Relaxed surfaces of Fe6AlSi (P4/mmm)

Miller indices refer to the conventional cell with roughly a = 4.0 Å, c = 5.7 Å. A slab's termination, or an adsorbate's site, needn't be the most stable one. Unless it was free, the lattice is the bulk crystal's, which may come from another functional.

A (001) slab (2 Al, 12 Fe and 2 Si atoms, net moment 30.4 μB), relaxed in r2SCAN with the first 8 atoms held:
16
Lattice="4.1857 0 0 0 4.1857 0 0 0 23.4586" pbc="T T F"
Fe 2.093 0 9.639
Fe 0 2.093 9.639
Al 0 0 11.033
Fe 2.093 2.093 11.033
Fe 2.093 0 12.426
Fe 0 2.093 12.426
Fe 0 0 13.711
Si 2.093 2.093 13.711
Fe 2.093 0 7.036
Fe 0 2.093 7.036
Fe 0 0 8.338
Si 2.093 2.093 8.421
Fe 2.093 0 15.054
Fe 0 2.093 15.054
Fe 2.093 2.093 16.298
Al 0 0 16.376
